Relaxed surfaces of SiBe2O4 (I-42d)

Miller indices refer to the conventional cell with roughly a = 6.1 Å, c = 6.1 Å. A slab's termination, or an adsorbate's site, needn't be the most stable one. Unless it was free, the lattice is the bulk crystal's, which may come from another functional.

A (110) slab (12 Be, 24 O and 6 Si atoms), relaxed in r2SCAN:
42
Lattice="5.2829 0 0 -1.8547 4.9466 0 0 0 26.744" pbc="T T F"
O 0.897 3.593 6.94
O 2.063 1.202 7.036
Be 1.12 2.244 7.495
Si 0.73 4.889 7.817
O 4.068 0.217 8.626
Be 3.413 4.15 8.832
O 0.522 2.134 9.065
O -0.396 4.614 9.072
O 3.095 2.659 9.28
Be 4.356 1.577 9.494
Si 1.694 2.461 10.133
Be -0.055 4.646 10.663
O 1.381 3.867 10.917
O 1.868 1.255 11.221
O 4.482 1.262 11.18
O -1.28 3.865 11.477
Be 2.562 4.659 11.745
Si -0.926 2.475 12.274
Be 1.743 1.547 12.845
O 0.496 2.623 13.081
O 3.173 2.183 13.372
O 2.245 4.656 13.372
O 1.423 0.15 13.663
Be 0.816 4.021 13.899
Si 0.002 0.002 14.47
Be 3.489 2.186 14.999
O -0.353 1.392 15.267
O 0.94 3.728 15.523
O 3.554 3.735 15.564
O 2.308 1.394 15.827
Be 0.872 2.173 16.081
Si 0.766 4.934 16.611
Be 3.429 4.05 17.25
O 4.022 0.186 17.464
O 0.532 2.141 17.672
O -0.405 4.608 17.679
Be 4.34 1.677 17.912
O 3.141 2.691 18.118
Si 1.658 2.416 18.927
Be 0.193 4.717 19.249
O 1.136 3.676 19.708
O 1.824 1.12 19.804

A (110) slab (12 Be, 24 O and 6 Si atoms), relaxed in r2SCAN with the first 16 atoms held:
42
Lattice="5.2829 0 0 -1.8547 4.9466 0 0 0 26.1977" pbc="T T F"
Be 0.809 4.016 10.653
Si 0 0 11.202
Be 3.476 2.167 11.751
O -0.363 1.38 12.009
O 0.921 3.725 12.289
O 3.563 3.725 12.286
O 2.279 1.38 12.566
Be 0.835 2.167 12.825
Si 2.641 0 13.373
Be 3.451 4.016 13.922
O 4.061 0.145 14.18
O 0.523 2.17 14.46
O -0.405 4.644 14.458
O 3.134 2.618 14.737
Be 4.378 1.542 14.996
Si 1.714 2.473 15.544
Si 1.406 2.33 6.79
O 1.338 3.84 7.587
Be 0.011 4.645 7.828
O 4.575 1.195 8.007
O 1.892 1.262 7.997
O -1.272 3.792 8.158
Be 2.595 4.637 8.428
Si 4.349 2.402 9.015
Be 1.731 1.596 9.624
O 0.483 2.651 9.838
O 3.164 2.179 10.131
O 2.243 4.62 10.114
O 1.417 0.154 10.381
Be -0.042 4.675 16.09
O 1.381 3.854 16.349
O 1.807 1.263 16.612
O 4.43 1.23 16.733
O -1.199 3.872 16.858
Be 2.63 4.584 17.15
Si -0.921 2.526 17.731
Be 1.691 1.455 18.321
O 0.397 2.477 18.664
O 2.956 2.593 18.683
O 2.471 4.02 18.745
O 2.042 0.22 19.041
Be 0.913 3.934 19.053
